Relaxed point defects in CuZn2InSe4 (I-42m)

Each is one defect in a periodic cell, named by the atoms that it adds and removes. Nearby atoms may have rearranged, and its site needn't be the most stable one. Unless it was free, the lattice is the bulk crystal's, which may come from another functional.

Cu in place of one Se atom (Cu7In6Se23Zn12, charge +1), relaxed in r2SCAN:
48
Lattice="2.8673 -8.6018 -5.7484 2.8673 8.6018 -5.7484 8.6018 -2.8673 5.7484" pbc="T T T"
Zn 8.695 -0.055 -8.556
Zn 5.757 -2.957 -8.527
Se 7.25 -1.493 -7.213
Se 4.265 1.512 -7.248
Se 4.242 -4.283 -7.124
Cu 8.54 -2.925 -5.694
In 5.738 0.006 -5.689
In 11.418 -0.029 -5.729
Cu 8.568 2.847 -5.72
Cu 2.893 2.859 -5.75
In 5.726 5.708 -5.713
In 5.445 -6.014 -5.452
Se 7.142 -4.31 -4.29
Se 4.2 -1.516 -4.269
Se 9.901 -1.532 -4.252
Cu 3.839 -7.613 -4.162
Se 13.057 -4.19 -4.18
Se 7.221 1.533 -4.213
Se 4.223 4.198 -4.242
Zn 8.606 -5.704 -2.9
Zn 5.749 -2.861 -2.893
Zn 11.44 -2.844 -2.852
Zn 2.925 0.051 -2.86
Zn 8.599 5.722 -2.878
Zn 2.836 -5.635 -2.828
Zn 8.584 0.019 -2.835
Zn 5.69 2.858 -2.775
Se 10.113 -10.075 -1.501
Se 7.083 -7.064 -1.474
Se 4.397 -4.376 -1.47
Se 10.114 -4.375 -1.481
Se 1.398 -1.367 -1.496
Se 7.075 -1.353 -1.47
Se 10.141 1.36 -1.466
Se 4.308 1.384 -1.362
Se 7.092 4.402 -1.445
Cu 11.252 5.511 -0.219
Cu 11.463 -5.728 -0.021
In 8.607 -2.854 0.002
Cu 5.759 0.032 -0.005
In 8.643 2.899 0.009
Se 10.114 -7.095 1.44
Se 7.084 -4.389 1.469
Se 10.137 -1.353 1.472
Se 4.397 -1.333 1.45
Se 7.126 1.38 1.474
Zn 8.6 -5.738 2.865
Zn 8.665 0.057 2.866

Cu in place of one Se atom (Cu7In6Se23Zn12, charge +3), loosely relaxed in r2SCAN:
48
Lattice="2.8673 -8.6018 -5.7484 2.8673 8.6018 -5.7484 8.6018 -2.8673 5.7484" pbc="T T T"
Zn 5.693 -2.928 -8.774
Zn 8.994 -0.335 -8.28
Zn 5.41 3.259 -8.3
Cu 5.449 -0.325 -8.202
Se 4.193 -4.161 -7.272
Se 4.198 1.477 -7.251
Se 7.23 -1.562 -7.214
In 6.127 -5.342 -6.13
Cu 2.915 -2.785 -5.782
Cu 8.606 -3.048 -5.652
In 5.78 0.048 -5.547
Se 12.946 -4.194 -4.376
Se 4.202 -1.494 -4.254
Se 9.904 -1.5 -4.332
Se 7.348 1.566 -4.264
Se 4.255 4.203 -4.311
Se 7.212 -4.241 -4.148
Zn 11.326 -2.887 -2.964
Zn 8.662 -5.781 -2.861
Zn 8.627 -0.006 -2.859
Zn 2.87 0.068 -2.895
Zn 5.807 2.884 -2.917
Zn 5.689 -2.794 -2.831
Se 10.128 -10.025 -1.524
Se 7.105 -7.062 -1.456
Se 10.118 -4.377 -1.488
Se 1.422 -1.334 -1.512
Se 7.103 -1.328 -1.487
Se 4.468 1.343 -1.51
Se 10.177 1.367 -1.548
Se 7.093 4.434 -1.522
Se 4.401 -4.364 -1.447
Cu 11.177 5.463 -0.382
In 8.553 2.801 -0.134
In 8.629 -8.593 0.036
Cu 5.773 -5.698 0
In 2.885 -2.819 0.029
In 8.61 -2.846 -0.021
Cu 5.828 0.049 -0.01
Cu 11.417 0.075 0.016
Se 10.149 -7.01 1.415
Se 4.452 -1.309 1.422
Se 10.144 -1.343 1.435
Se 7.101 -4.349 1.455
Se 7.132 1.373 1.468
Zn 8.624 -5.665 2.826
Zn 5.79 -2.83 2.841
Zn 8.658 -0.004 2.802

Cu in place of one Se atom (Cu7In6Se23Zn12, charge -1), loosely relaxed in r2SCAN:
48
Lattice="2.8673 -8.6018 -5.7484 2.8673 8.6018 -5.7484 8.6018 -2.8673 5.7484" pbc="T T T"
Zn 5.845 -2.78 -8.553
Zn 8.201 0.433 -8.346
Zn 6.125 2.454 -8.345
Se 4.262 -4.14 -7.304
Se 7.318 -1.518 -7.064
Se 4.199 1.533 -7.062
In 5.186 -6.238 -5.819
In 5.715 -0.052 -5.655
In 11.487 -0.007 -5.701
Cu 2.858 2.956 -5.674
Cu 8.532 -3.027 -5.62
Se 7.036 -4.453 -4.389
Cu 3.736 -7.726 -4.3
Se 13.249 -3.935 -4.257
Se 4.2 -1.606 -4.267
Se 7.272 1.526 -4.258
Se 4.267 4.306 -4.259
Se 9.945 -1.554 -4.245
Zn 8.58 -5.671 -2.974
Zn 5.806 -2.961 -2.926
Zn 2.97 0.039 -2.932
Zn 5.761 2.903 -2.86
Zn 11.517 -2.795 -2.81
Zn 8.598 0.002 -2.849
Se 10.055 -9.978 -1.654
Se 1.434 -1.414 -1.624
Se 10.142 -4.399 -1.509
Se 7.074 -1.37 -1.482
Se 4.405 1.395 -1.531
Se 10.154 1.388 -1.485
Se 7.118 4.471 -1.491
Se 7.175 -7.033 -1.43
Se 4.433 -4.354 -1.401
Cu 11.427 -5.841 -0.005
In 8.627 -2.871 -0.028
In 2.931 -2.782 0.027
Cu 5.711 0.039 -0.016
In 8.761 3.064 -0.028
Cu 5.798 -5.718 0.052
Se 7.158 1.49 1.341
Se 10.281 -7.302 1.546
Se 7.13 -4.352 1.513
Se 10.113 -1.336 1.469
Se 4.243 -1.122 1.52
Zn 8.706 -5.852 2.766
Zn 5.639 -2.744 2.755
Zn 8.644 0.175 2.776
Cu 8.488 -2.937 5.248

Cu in place of one Se atom (Cu7In6Se23Zn12, charge -3), relaxed in r2SCAN:
48
Lattice="2.8673 -8.6018 -5.7484 2.8673 8.6018 -5.7484 8.6018 -2.8673 5.7484" pbc="T T T"
Se 5.087 -0.714 -9.953
Zn 5.833 -2.668 -8.614
Zn 8.254 0.465 -8.186
Zn 6.303 2.459 -8.185
Se 4.238 -4.159 -7.41
Se 4.23 1.578 -7.058
Se 7.345 -1.549 -7.001
In 5.175 -6.201 -5.842
In 5.708 -0.052 -5.687
In 11.561 -0.061 -5.663
Cu 8.603 -3.105 -5.637
Cu 8.621 2.909 -5.638
Se 7.058 -4.472 -4.379
Se 4.184 -1.625 -4.332
Se 7.234 1.499 -4.255
Se 4.155 4.29 -4.299
Cu 3.919 -7.617 -4.172
Se 10 -1.617 -4.247
Zn 8.577 -5.8 -2.993
Zn 5.789 -2.971 -2.974
Zn 2.923 0.011 -3.002
Zn 11.507 2.688 -2.971
Zn 8.412 5.833 -2.957
Zn 11.701 -2.828 -2.897
Zn 8.664 -0.001 -2.862
Zn 5.705 2.935 -2.897
Se 1.401 -1.421 -1.69
Se 10.046 -10.05 -1.649
Se 10.169 -4.396 -1.599
Se 7.066 -1.396 -1.552
Se 4.34 1.372 -1.597
Se 7.083 4.381 -1.552
Se 10.043 1.432 -1.509
Se 7.217 -7.013 -1.288
Se 4.449 -4.244 -1.315
Cu 0.301 0.297 -0.527
Cu 11.401 -5.88 -0.078
In 8.614 -2.921 -0.096
Cu 5.539 -0.134 -0.138
Cu 11.353 0.105 -0.024
In 2.803 -2.746 0.054
In 8.699 3.143 0.445
Se 6.867 1.202 1.348
Se 10.067 -1.359 1.402
Se 7.127 -4.32 1.521
Se 4.115 -1.135 1.547
Se 10.308 -7.294 1.557
Zn 8.524 0.134 2.717

Cu in place of one Se atom (Cu7In6Se23Zn12, charge +2, atomic moments summing to 0.6 μB), relaxed in r2SCAN:
48
Lattice="2.8673 -8.6018 -5.7484 2.8673 8.6018 -5.7484 8.6018 -2.8673 5.7484" pbc="T T T"
Zn 5.733 -2.975 -8.679
Zn 8.97 -0.263 -8.362
Zn 5.477 3.244 -8.363
Cu 5.521 -0.264 -8.214
Se 4.225 1.506 -7.264
Se 4.26 -4.218 -7.222
Se 7.272 -1.532 -7.223
Cu 2.936 -2.814 -5.83
Cu 8.656 -3.008 -5.655
In 5.53 -5.932 -5.599
In 5.793 0.05 -5.547
Se 7.185 -4.268 -4.3
Se 12.995 -4.212 -4.346
Se 4.217 -1.51 -4.28
Se 9.93 -1.48 -4.325
Se 4.267 4.223 -4.323
Se 7.3 1.608 -4.232
Zn 11.369 -2.884 -2.963
Zn 8.631 -5.683 -2.94
Zn 5.78 -2.839 -2.915
Zn 8.615 0.024 -2.877
Zn 2.944 0.081 -2.891
Zn 5.713 2.911 -2.829
Se 10.145 -10.026 -1.541
Se 7.126 -7.039 -1.484
Se 10.128 -4.368 -1.506
Se 4.431 -4.35 -1.471
Se 1.434 -1.328 -1.533
Se 7.102 -1.319 -1.511
Se 4.379 1.409 -1.458
Se 10.173 1.378 -1.545
Se 7.119 4.446 -1.524
Cu 11.217 5.488 -0.352
Cu 5.799 0.087 -0.07
In 8.564 2.823 -0.116
In 8.634 -8.588 0.002
Cu 5.763 -5.72 -0.004
In 2.894 -2.822 0.007
In 8.63 -2.818 -0.042
Cu 11.412 0.083 0.031
Se 10.147 -7.006 1.396
Se 7.117 -4.344 1.426
Se 4.467 -1.305 1.397
Se 10.146 -1.338 1.449
Se 7.122 1.384 1.448
Zn 8.625 -5.661 2.819
Zn 5.8 -2.834 2.824
Zn 8.686 0.077 2.824

Cu in place of one In atom (Cu7In5Se24Zn12, charge -2), relaxed in r2SCAN:
48
Lattice="2.8673 -8.6018 -5.7484 2.8673 8.6018 -5.7484 8.6018 -2.8673 5.7484" pbc="T T T"
Zn 8.536 -0.071 -8.557
Zn 5.824 -2.809 -8.549
Zn 5.671 2.805 -8.543
Se 4.223 -4.215 -7.226
Se 7.169 -1.425 -7.117
Se 4.317 1.411 -7.125
Cu 8.568 -2.847 -5.796
Cu 5.743 -0.007 -5.757
Cu 2.916 2.82 -5.793
In 5.734 -5.741 -5.747
Cu 2.91 -2.826 -5.698
In 11.447 -0.002 -5.726
Cu 8.552 2.819 -5.708
In 5.733 5.699 -5.749
Cu 2.873 8.59 -5.735
Se 4.322 -1.42 -4.381
Se 7.15 1.412 -4.379
Se 4.221 -7.249 -4.261
Se 7.244 -4.216 -4.272
Se 12.986 -4.23 -4.253
Se 9.945 -1.528 -4.266
Se 4.208 4.214 -4.265
Zn 8.538 0.065 -2.952
Zn 5.794 2.799 -2.959
Zn 8.597 -5.722 -2.865
Zn 5.655 -2.807 -2.936
Zn 2.944 -0.078 -2.941
Zn 11.472 2.856 -2.875
Zn 8.597 5.727 -2.877
Zn 11.526 -2.788 -2.815
Se 10.115 -10.115 -1.473
Se 7.084 -7.094 -1.483
Se 4.391 -4.386 -1.489
Se 10.132 -4.385 -1.476
Se 1.367 -1.357 -1.485
Se 7.089 -1.358 -1.49
Se 10.117 1.33 -1.486
Se 4.38 1.356 -1.489
Se 7.079 4.365 -1.489
In 8.607 -2.862 -0.012
Cu 5.73 -0.005 -0.01
In 8.627 2.877 -0.011
Se 10.13 -7.096 1.478
Se 7.082 -4.391 1.465
Se 4.37 -1.357 1.478
Se 10.128 -1.366 1.477
Se 7.092 1.356 1.468
Zn 8.621 -0.004 2.87

Cu in place of one In atom (Cu7In5Se24Zn12, charge -1, atomic moments summing to 0.9 μB), relaxed in r2SCAN:
48
Lattice="2.8673 -8.6018 -5.7484 2.8673 8.6018 -5.7484 8.6018 -2.8673 5.7484" pbc="T T T"
Zn 5.776 -2.805 -8.565
Zn 8.57 -0.041 -8.577
Zn 5.703 2.809 -8.565
Se 4.218 -4.213 -7.224
Se 7.165 -1.4 -7.142
Se 4.323 1.397 -7.14
In 5.735 -5.74 -5.75
Cu 8.557 -2.831 -5.805
Cu 2.922 2.805 -5.786
In 5.734 5.707 -5.755
Cu 2.914 -2.825 -5.691
Cu 5.746 0.002 -5.75
In 11.466 0.004 -5.738
Cu 8.555 2.816 -5.711
Cu 2.879 8.589 -5.744
Se 4.31 -1.409 -4.372
Se 7.179 1.402 -4.365
Se 4.227 -7.258 -4.267
Se 7.236 -4.207 -4.273
Se 12.979 -4.216 -4.268
Se 9.955 -1.524 -4.272
Se 4.21 4.219 -4.256
Zn 5.778 2.786 -2.952
Zn 8.598 -5.721 -2.87
Zn 5.664 -2.799 -2.923
Zn 2.925 -0.064 -2.923
Zn 8.557 0.041 -2.922
Zn 8.602 5.728 -2.877
Zn 11.505 -2.813 -2.824
Se 10.12 -10.121 -1.476
Se 7.091 -7.084 -1.476
Se 4.393 -4.385 -1.487
Se 10.129 -4.389 -1.473
Se 1.363 -1.361 -1.488
Se 7.088 -1.355 -1.48
Se 4.379 1.349 -1.486
Se 10.131 1.325 -1.476
Se 7.064 4.368 -1.492
In 8.595 -2.876 -0.01
Cu 5.725 -0.008 -0.006
In 8.617 2.87 0.001
Se 10.139 -7.101 1.486
Se 7.075 -4.401 1.471
Se 4.37 -1.362 1.483
Se 10.117 -1.371 1.477
Se 7.083 1.352 1.469
Zn 8.611 -5.744 2.868
Zn 8.612 -0.002 2.871

Zn in place of one Se atom (Cu6In6Se23Zn13, charge +2), relaxed in r2SCAN:
48
Lattice="2.8673 -8.6018 -5.7484 2.8673 8.6018 -5.7484 8.6018 -2.8673 5.7484" pbc="T T T"
Zn 5.758 -2.928 -8.625
Zn 8.861 -0.225 -8.39
Zn 5.532 3.146 -8.406
Se 4.249 1.486 -7.259
Se 4.216 -4.218 -7.206
Se 7.228 -1.525 -7.22
Cu 2.887 -2.819 -5.785
Cu 2.905 2.87 -5.781
In 5.681 -5.782 -5.712
Cu 8.564 -2.915 -5.707
In 5.765 0.029 -5.697
In 11.45 -0.019 -5.712
Cu 8.594 2.862 -5.727
In 5.743 5.737 -5.711
Zn 3.9 -7.512 -4.365
Se 7.196 -4.251 -4.258
Se 4.221 -1.502 -4.291
Se 9.914 -1.522 -4.277
Se 4.237 4.205 -4.281
Se 13.019 -4.198 -4.229
Se 7.251 1.546 -4.243
Zn 8.629 -5.731 -2.907
Zn 11.418 -2.857 -2.887
Zn 5.742 -2.815 -2.886
Zn 8.602 0.025 -2.865
Zn 2.912 0.05 -2.913
Zn 5.733 2.891 -2.837
Se 10.129 -10.06 -1.507
Se 7.102 -7.06 -1.467
Se 4.418 -4.356 -1.465
Se 10.114 -4.377 -1.496
Se 1.417 -1.352 -1.514
Se 7.097 -1.331 -1.485
Se 10.153 1.364 -1.498
Se 7.099 4.414 -1.469
Se 4.374 1.362 -1.448
Cu 11.236 5.487 -0.252
In 8.62 -2.839 -0.019
Cu 5.787 0.05 -0.026
In 8.631 2.878 -0.036
Se 10.126 -7.043 1.422
Se 7.094 -4.361 1.448
Se 4.436 -1.32 1.432
Se 10.152 -1.335 1.441
Se 7.13 1.38 1.453
Zn 8.584 -5.706 2.844
Zn 8.66 0.037 2.822
Zn 5.751 -2.878 2.86

Zn in place of one Se atom (Cu6In6Se23Zn13, charge -2), loosely relaxed in r2SCAN:
48
Lattice="2.8673 -8.6018 -5.7484 2.8673 8.6018 -5.7484 8.6018 -2.8673 5.7484" pbc="T T T"
Zn 6.795 0.823 -9.587
Zn 5.784 -2.815 -8.626
Zn 8.559 -0.159 -8.379
Se 4.148 -4.111 -7.369
Se 4.348 1.589 -7.289
Se 7.273 -1.72 -6.985
In 5.738 0.006 -5.777
Cu 2.929 2.871 -5.808
In 4.826 -6.127 -5.67
Cu 8.618 2.878 -5.711
Cu 8.603 -3.119 -5.546
Se 13.186 -4.045 -4.364
Se 7.019 -4.448 -4.345
Se 9.963 -1.556 -4.258
Se 4.218 -1.515 -4.312
Se 7.23 1.535 -4.259
Se 4.254 4.258 -4.292
Zn 3.364 -5.576 -3.042
Zn 8.501 -5.714 -2.945
Zn 5.806 -2.901 -2.948
Zn 11.572 -2.819 -2.857
Zn 8.612 0.021 -2.888
Zn 2.961 0.062 -2.909
Zn 5.686 2.853 -2.803
Se 10.089 -4.351 -1.563
Se 1.427 -1.394 -1.613
Se 10.135 -10.079 -1.528
Se 7.065 -1.304 -1.511
Se 10.135 1.375 -1.495
Se 7.12 4.381 -1.469
Se 7.08 -7.107 -1.428
Se 4.234 1.476 -1.423
Se 4.464 -4.22 -1.345
Cu 0.301 0.172 -0.236
Cu 11.418 -5.713 -0.053
In 8.611 -2.825 -0.057
Cu 5.637 0.056 -0.103
In 8.624 -8.6 0.025
In 2.897 -2.736 0.064
In 8.676 2.935 0.058
Se 10.125 -1.321 1.424
Se 7.035 1.388 1.384
Se 10.15 -7.093 1.469
Se 7.123 -4.348 1.463
Se 4.427 -1.263 1.562
Zn 8.627 -5.759 2.812
Zn 8.578 0.092 2.777
Zn 5.743 -2.86 2.868

Zn in place of one Se atom (Cu6In6Se23Zn13, charge -4), relaxed in r2SCAN:
48
Lattice="2.8673 -8.6018 -5.7484 2.8673 8.6018 -5.7484 8.6018 -2.8673 5.7484" pbc="T T T"
Se 5.023 -0.671 -9.838
Zn 5.793 -2.67 -8.564
Se 4.237 -4.161 -7.355
Se 7.4 -1.62 -7.027
Se 4.146 1.673 -7.026
In 5.783 0.024 -5.873
Cu 8.574 2.883 -5.757
In 5.048 -6.293 -5.671
In 11.509 -0.004 -5.693
Cu 8.554 -3.177 -5.624
Se 6.999 -4.52 -4.356
Se 4.253 -1.523 -4.381
Se 9.983 -1.617 -4.297
Se 7.221 1.523 -4.293
Se 4.166 4.318 -4.254
Zn 3.943 -7.58 -3.728
Zn 5.836 -8.614 -2.959
Zn 2.935 -5.653 -2.97
Zn 5.738 -2.975 -2.984
Zn 2.967 0.014 -2.962
Zn 8.643 -0.013 -2.954
Zn 8.506 -5.821 -2.947
Zn 11.411 2.833 -2.885
Zn 5.709 2.912 -2.856
Zn 11.651 -2.72 -2.839
Zn 8.577 5.639 -2.819
Se 10.129 -4.354 -1.635
Se 1.431 -1.392 -1.598
Se 7.088 -1.402 -1.598
Se 10.041 1.362 -1.551
Se 10.099 -10.095 -1.518
Se 4.333 1.395 -1.54
Se 7.122 4.286 -1.453
Se 7.117 -7.119 -1.383
Se 4.358 -4.297 -1.423
Cu 0.388 0.31 -0.313
Cu 5.648 -0.071 -0.191
Cu 11.466 -5.719 -0.133
In 8.626 -2.878 -0.087
In 2.874 -2.805 0.061
Cu 11.302 0.127 0.078
In 8.835 3.009 0.471
Se 10.105 -6.97 1.442
Se 7.106 -4.368 1.433
Se 6.879 1.221 1.416
Se 4.508 -1.43 1.479
Se 10.029 -1.357 1.492
Zn 8.491 0.136 2.829

Zn in place of one Se atom (Cu6In6Se23Zn13, charge -1, atomic moments summing to 0.6 μB), loosely relaxed in r2SCAN:
48
Lattice="2.8673 -8.6018 -5.7484 2.8673 8.6018 -5.7484 8.6018 -2.8673 5.7484" pbc="T T T"
Zn 5.796 -2.79 -8.607
Zn 8.567 -0.114 -8.479
Zn 5.727 2.878 -8.499
Se 4.211 -4.137 -7.346
Se 4.144 1.525 -7.084
Se 7.286 -1.652 -7.03
In 5.139 -6.236 -5.946
In 5.755 -0.007 -5.736
In 11.475 0.005 -5.681
Cu 2.826 2.942 -5.668
Cu 8.533 -3.11 -5.558
Se 6.971 -4.52 -4.393
Se 13.188 -3.996 -4.325
Se 4.227 -1.567 -4.325
Se 7.279 1.537 -4.277
Se 4.26 4.297 -4.27
Se 9.94 -1.569 -4.246
Zn 4.02 -7.495 -3.873
Zn 8.494 -5.726 -2.956
Zn 5.779 -2.965 -2.973
Zn 2.981 0.016 -2.949
Zn 8.602 0.007 -2.868
Zn 5.749 2.894 -2.88
Zn 11.522 -2.843 -2.842
Se 10.081 -4.401 -1.553
Se 10.113 -10.008 -1.534
Se 7.076 -1.381 -1.533
Se 1.447 -1.344 -1.539
Se 4.399 1.393 -1.55
Se 10.132 1.394 -1.471
Se 7.118 4.423 -1.465
Se 7.114 -7.123 -1.444
Se 4.398 -4.34 -1.428
Cu 0.24 0.239 -0.231
Cu 11.445 -5.751 -0.066
Cu 5.748 0.042 -0.091
Cu 5.773 -5.727 0
In 8.632 -2.85 -0.048
In 2.949 -2.785 0.038
In 8.717 3.007 0.013
Se 7.098 1.456 1.356
Se 10.139 -7.06 1.501
Se 7.117 -4.357 1.468
Se 4.465 -1.275 1.504
Se 10.09 -1.338 1.492
Zn 8.571 0.142 2.789
Zn 8.623 -5.713 2.859
Zn 5.759 -2.841 2.857

Zn in place of one Se atom (Cu6In6Se23Zn13, charge -3, atomic moments summing to 0.6 μB), relaxed in r2SCAN:
48
Lattice="2.8673 -8.6018 -5.7484 2.8673 8.6018 -5.7484 8.6018 -2.8673 5.7484" pbc="T T T"
Se 5.047 -0.713 -9.9
Zn 5.81 -2.7 -8.602
Zn 8.637 0.023 -8.45
Se 4.229 -4.167 -7.377
Se 4.153 1.623 -7.054
Se 7.369 -1.622 -7.014
In 5.127 -6.26 -5.818
In 5.768 0.014 -5.814
In 11.525 -0.032 -5.678
Cu 8.594 2.894 -5.712
In 5.704 5.808 -5.69
Cu 8.581 -3.17 -5.619
Se 7.003 -4.513 -4.382
Se 4.235 -1.552 -4.376
Se 9.983 -1.619 -4.286
Se 7.232 1.517 -4.282
Se 4.166 4.282 -4.277
Zn 3.952 -7.541 -3.811
Zn 8.522 -5.808 -2.982
Zn 5.768 -2.963 -2.995
Zn 2.947 0.009 -2.989
Zn 11.659 -2.782 -2.887
Zn 8.652 -0.008 -2.924
Zn 11.432 2.817 -2.9
Zn 5.722 2.917 -2.867
Zn 8.53 5.698 -2.869
Zn 2.943 -5.684 -2.747
Se 10.137 -4.377 -1.634
Se 1.419 -1.376 -1.609
Se 7.079 -1.397 -1.587
Se 4.348 1.37 -1.569
Se 10.085 -10.087 -1.546
Se 10.04 1.391 -1.538
Se 7.117 4.317 -1.483
Se 4.402 -4.27 -1.382
Se 7.155 -7.074 -1.342
Cu 0.394 0.363 -0.334
Cu 5.623 -0.099 -0.168
Cu 11.447 -5.758 -0.122
In 8.629 -2.883 -0.103
Cu 11.312 0.117 0.032
In 8.781 3.035 0.456
Se 6.873 1.209 1.398
Se 10.17 -7.066 1.489
Se 7.116 -4.341 1.454
Se 10.043 -1.354 1.457
Se 4.364 -1.328 1.51
Zn 8.493 0.118 2.791

Zn in place of one In atom (Cu6In5Se24Zn13, charge -1), relaxed in r2SCAN:
48
Lattice="2.8673 -8.6018 -5.7484 2.8673 8.6018 -5.7484 8.6018 -2.8673 5.7484" pbc="T T T"
Zn 5.779 -2.825 -8.575
Zn 8.564 -0.037 -8.565
Zn 5.713 2.82 -8.578
Se 4.224 -4.223 -7.23
Se 7.184 -1.448 -7.14
Se 4.299 1.443 -7.149
Cu 8.586 -2.855 -5.774
Cu 2.902 2.839 -5.771
In 5.737 -5.74 -5.746
Cu 2.897 -2.848 -5.725
Zn 5.735 -0.003 -5.75
In 11.466 -0.002 -5.73
Cu 8.561 2.839 -5.728
In 5.733 5.717 -5.75
Cu 2.877 8.588 -5.746
Se 4.293 -1.449 -4.356
Se 4.228 -7.261 -4.267
Se 7.253 -4.222 -4.273
Se 12.985 -4.226 -4.267
Se 9.962 -1.53 -4.263
Se 7.174 1.439 -4.35
Se 4.209 4.224 -4.263
Zn 8.603 -5.733 -2.867
Zn 5.697 -2.829 -2.926
Zn 2.912 -0.039 -2.934
Zn 8.559 0.028 -2.928
Zn 5.763 2.823 -2.928
Zn 11.47 2.859 -2.875
Zn 8.598 5.728 -2.875
Zn 11.517 -2.828 -2.829
Se 10.117 -10.121 -1.473
Se 7.09 -7.089 -1.47
Se 4.39 -4.375 -1.493
Se 10.127 -4.385 -1.475
Se 1.37 -1.352 -1.496
Se 7.085 -1.356 -1.484
Se 10.114 1.329 -1.489
Se 4.377 1.35 -1.488
Se 7.079 4.365 -1.489
In 8.598 -2.872 -0.006
Cu 5.723 -0.005 -0.003
In 8.616 2.867 -0.01
Se 10.136 -7.095 1.486
Se 7.076 -4.395 1.47
Se 4.367 -1.353 1.488
Se 10.117 -1.36 1.468
Se 7.088 1.349 1.469
Zn 8.61 -0.009 2.869

In in place of one Se atom (Cu6In7Se23Zn12, charge +1), relaxed in r2SCAN:
48
Lattice="2.8673 -8.6018 -5.7484 2.8673 8.6018 -5.7484 8.6018 -2.8673 5.7484" pbc="T T T"
Zn 5.792 -2.841 -8.644
Zn 8.719 -0.222 -8.3
Zn 5.502 2.99 -8.289
Se 4.231 -4.112 -7.326
Se 7.239 -1.628 -7.075
Se 4.116 1.467 -7.084
In 5.533 -5.898 -5.892
Cu 8.625 -2.994 -5.653
In 5.756 -0.007 -5.674
In 11.467 -0.003 -5.68
Se 7.148 -4.335 -4.347
Se 13.036 -4.144 -4.269
Se 4.211 -1.546 -4.286
Se 9.946 -1.536 -4.254
Se 7.306 1.533 -4.29
Se 4.257 4.256 -4.289
In 4.005 -7.487 -4.138
Zn 8.575 -5.707 -2.955
Zn 5.775 -2.9 -2.952
Zn 11.44 -2.869 -2.851
Zn 8.597 0.001 -2.861
Zn 2.967 0.067 -2.927
Zn 5.806 2.912 -2.907
Se 4.469 1.402 -1.574
Se 10.127 -10.004 -1.528
Se 7.126 -7.087 -1.463
Se 4.404 -4.377 -1.464
Se 10.095 -4.412 -1.501
Se 7.073 -1.368 -1.503
Se 1.441 -1.328 -1.526
Se 10.14 1.379 -1.497
Se 7.132 4.449 -1.504
Cu 11.231 5.516 -0.322
Cu 5.763 0.052 -0.069
Cu 5.778 -5.727 -0.01
Cu 11.477 -5.732 -0.039
In 2.909 -2.832 0.024
In 8.628 -2.842 -0.033
In 8.625 2.911 -0.041
Cu 11.415 0.068 0.06
Se 7.098 1.403 1.407
Se 10.188 -7.101 1.49
Se 7.109 -4.351 1.46
Se 10.105 -1.338 1.484
Se 4.384 -1.233 1.454
Zn 5.759 -2.81 2.832
Zn 8.643 0.122 2.811
Zn 8.618 -5.711 2.855

In in place of one Se atom (Cu6In7Se23Zn12, charge +3), loosely relaxed in r2SCAN:
48
Lattice="2.8673 -8.6018 -5.7484 2.8673 8.6018 -5.7484 8.6018 -2.8673 5.7484" pbc="T T T"
In 6.491 0.769 -9.605
Zn 5.693 -2.934 -8.673
Zn 8.958 -0.315 -8.271
Zn 5.419 3.247 -8.271
Se 4.214 1.437 -7.251
Se 4.164 -4.194 -7.209
Se 7.18 -1.554 -7.218
In 6.065 -5.412 -6.046
Cu 8.55 -2.964 -5.707
Cu 2.882 -2.809 -5.732
In 11.461 -0.014 -5.668
Cu 8.607 2.862 -5.718
In 5.73 5.738 -5.664
In 5.74 0.004 -5.645
Se 9.892 -1.535 -4.293
Se 7.284 1.515 -4.265
Se 4.207 4.179 -4.274
Se 12.915 -4.249 -4.244
Se 4.196 -1.505 -4.244
Se 7.223 -4.227 -4.148
Zn 8.657 -5.782 -2.854
Zn 11.332 -2.89 -2.883
Zn 2.856 0.036 -2.879
Zn 8.592 -0.016 -2.858
Zn 5.763 2.842 -2.908
Zn 8.609 5.713 -2.869
Zn 5.682 -2.801 -2.826
Se 10.1 -10.068 -1.482
Se 1.395 -1.367 -1.473
Se 7.086 -1.343 -1.462
Se 4.433 1.31 -1.469
Se 10.142 1.336 -1.51
Se 7.058 4.383 -1.489
Se 7.107 -7.072 -1.427
Se 4.396 -4.364 -1.413
Se 10.097 -4.399 -1.446
Cu 11.15 5.425 -0.283
In 8.556 2.8 -0.09
In 8.591 -2.86 0.012
Cu 5.809 0.022 0.021
Cu 11.465 -0.005 -0.023
Se 10.118 -7.032 1.459
Se 7.073 -4.37 1.477
Se 10.141 -1.354 1.459
Se 4.434 -1.331 1.459
Se 7.125 1.347 1.496
Zn 8.649 -0.027 2.844
Zn 8.565 -5.696 2.862

In in place of one Se atom (Cu6In7Se23Zn12, charge -1), loosely relaxed in r2SCAN:
48
Lattice="2.8673 -8.6018 -5.7484 2.8673 8.6018 -5.7484 8.6018 -2.8673 5.7484" pbc="T T T"
Zn 8.625 -0.272 -8.689
Zn 5.527 2.856 -8.657
Zn 5.835 -2.803 -8.555
Se 4.233 -4.102 -7.304
Se 7.319 -1.623 -7.033
Se 4.102 1.558 -7.024
In 5.496 -5.935 -5.804
In 5.764 0.014 -5.747
In 11.437 0.06 -5.712
Cu 8.646 -2.995 -5.591
Se 7.162 -4.336 -4.308
Se 4.24 -1.523 -4.291
Se 7.302 1.548 -4.298
Se 4.273 4.301 -4.254
Se 13.048 -4.12 -4.214
Se 9.981 -1.509 -4.232
In 4.006 -7.499 -4.073
Zn 8.527 -5.738 -2.885
Zn 5.748 -2.935 -2.911
Zn 8.608 0.028 -2.875
Zn 2.974 0.065 -2.917
Zn 5.808 2.914 -2.894
Zn 11.482 -2.789 -2.773
Se 4.472 1.411 -1.563
Se 10.118 -10.02 -1.492
Se 7.054 -7.175 -1.544
Se 4.322 -4.406 -1.529
Se 10.087 -4.382 -1.511
Se 7.098 -1.362 -1.523
Se 1.449 -1.331 -1.517
Se 10.126 1.4 -1.455
Se 7.147 4.435 -1.463
Cu 11.219 5.475 -0.323
Cu 5.745 -5.747 -0.102
Cu 5.797 0.069 -0.078
Cu 11.468 -5.693 -0.035
In 2.961 -2.84 0.01
In 8.618 -2.844 -0.021
In 8.639 2.93 0.042
Cu 11.398 0.101 0.135
Se 7.092 -4.4 1.416
Se 4.57 -1.389 1.425
Se 7.095 1.404 1.448
Se 10.057 -6.971 1.458
Se 10.074 -1.34 1.523
Zn 8.589 -5.676 2.875
Zn 5.82 -2.889 2.854
Zn 8.629 0.115 2.87
